Relaxed point defects in K2BiPaO6 (Pm-3m)

Each is one defect in a periodic cell, named by the atoms that it adds and removes. Nearby atoms may have rearranged, and its site needn't be the most stable one. Unless it was free, the lattice is the bulk crystal's, which may come from another functional.

One O vacancy (Bi8K16O47Pa8), relaxed in r2SCAN:
79
Lattice="-8.5375 -8.5375 0 0 8.5375 8.5375 -8.5375 0 -8.5375" pbc="T T T"
K -10.586 -2.073 -6.465
K -15.043 -6.399 -6.399
O -12.806 -4.277 -6.424
O -8.488 0 -6.3
O -12.806 -6.424 -4.277
O -14.943 -4.269 -4.269
Pa -12.803 -4.269 -4.269
O -10.668 -4.269 -4.269
Pa -8.538 -4.269 -4.269
O -12.806 -2.114 -4.26
Pa -4.279 0 -4.269
O -8.542 -2.109 -4.215
Bi -8.537 0 -4.238
O -6.421 0 -4.159
O -8.542 2.109 -4.215
O -10.664 0 -4.131
K -10.586 -6.465 -2.073
O -12.806 -4.26 -2.114
O -8.542 -4.215 -2.109
K -15.043 -2.138 -2.138
K -10.537 -2.091 -2.091
K -6.464 -2.059 -2.059
O -8.524 0 -2.089
O -4.213 0 -2.099
K -10.537 2.091 -2.091
K -6.464 2.059 -2.059
O -8.542 4.215 -2.109
O -13.024 0 -2.031
O -8.488 -6.3 0
Pa -4.279 -4.269 0
Bi -8.537 -4.238 0
O -6.421 -4.159 0
O -10.664 -4.131 0
O -8.524 -2.089 0
O -4.213 -2.099 0
O -13.024 -2.031 0
Bi -12.634 0 0
O -10.62 0 0
Bi -8.457 0 0
O -6.356 0 0
Bi -4.236 0 0
O -2.12 0 0
Bi -0.055 0 0
O -13.024 2.031 0
O -8.524 2.089 0
O -4.213 2.099 0
O -10.664 4.131 0
Bi -8.537 4.238 0
O -6.421 4.159 0
Pa -4.279 4.269 0
O -8.488 6.3 0
O -13.024 0 2.031
O -8.542 -4.215 2.109
K -10.537 -2.091 2.091
K -6.464 -2.059 2.059
O -8.524 0 2.089
O -4.213 0 2.099
K -10.537 2.091 2.091
K -6.464 2.059 2.059
K -2.048 2.073 2.073
O -8.542 4.215 2.109
O -4.269 4.277 2.114
K -6.506 6.399 2.138
O -10.664 0 4.131
O -8.542 -2.109 4.215
Bi -8.537 0 4.238
O -6.421 0 4.159
O -8.542 2.109 4.215
Pa -4.279 0 4.269
O -4.269 2.114 4.277
O -6.406 4.269 4.269
Pa -4.265 4.269 4.269
O -2.13 4.269 4.269
Pa -0.001 4.269 4.269
O -4.269 6.424 4.26
O -8.488 0 6.3
K -6.506 2.138 6.399
O -4.269 4.26 6.424
K -2.048 6.465 6.465
